Relaxed point defects in NaScSe2 (R-3m)

Each is one defect in a periodic cell, named by the atoms that it adds and removes. Nearby atoms may have rearranged, and its site needn't be the most stable one. Unless it was free, the lattice is the bulk crystal's, which may come from another functional.

One interstitial H atom (HNa12Sc12Se24, charge +1), loosely relaxed in r2SCAN:
49
Lattice="-7.8546 2.2674 -6.8796 -1.9637 -7.936 -6.8796 -9.8183 1.1337 6.8796" pbc="T T T"
Sc -9.813 -3.292 -10.391
Se -5.96 -5.665 -8.814
Se -11.77 -2.256 -8.82
Se -7.864 -2.248 -8.815
H -11.35 -5.681 -8.676
Se -9.804 -5.575 -8.727
Na -15.693 -4.505 -6.884
Na -9.81 -1.133 -6.916
Na -7.805 -4.466 -6.795
Na -11.831 -4.4 -6.74
Se -7.84 -6.798 -4.951
Se -3.904 -6.801 -4.967
Se -5.863 -3.38 -4.954
Se -11.832 -0.031 -5.023
Se -7.839 0.002 -4.992
Se -17.689 -3.395 -4.943
Se -13.771 -3.382 -4.927
Se -9.812 -3.383 -4.946
Sc -9.9 1.033 -3.647
Sc -5.812 1.075 -3.553
Sc -5.874 -5.648 -3.466
Sc -13.766 1.134 -3.451
Sc -13.732 -5.653 -3.424
Sc -9.803 -5.658 -3.447
Sc -11.79 -2.28 -3.425
Sc -7.845 -2.27 -3.446
Sc -3.918 -2.256 -3.43
Sc -15.726 -2.25 -3.429
Se -9.8 -1.088 -1.97
Se -11.684 2.269 -1.953
Se -11.776 -4.522 -1.921
Se -7.839 -4.531 -1.937
Se -13.737 -1.118 -1.931
Se -5.893 -1.1 -1.948
Se -1.954 -1.113 -1.925
Se -15.673 2.281 -1.925
Na -11.763 -6.784 -0.02
Na -13.754 -3.395 -0.02
Na -9.805 -3.384 -0.02
Na -5.924 -3.4 -0.037
Na -15.695 0 -0.032
Na -11.752 0.017 -0.032
Na -7.839 -0.012 0.027
Na -3.93 0.023 -0.023
Se -7.855 -2.256 1.927
Se -11.771 -2.215 1.898
Se -13.714 1.137 1.892
Se -9.817 1.161 1.926
Sc -9.806 -1.099 3.444
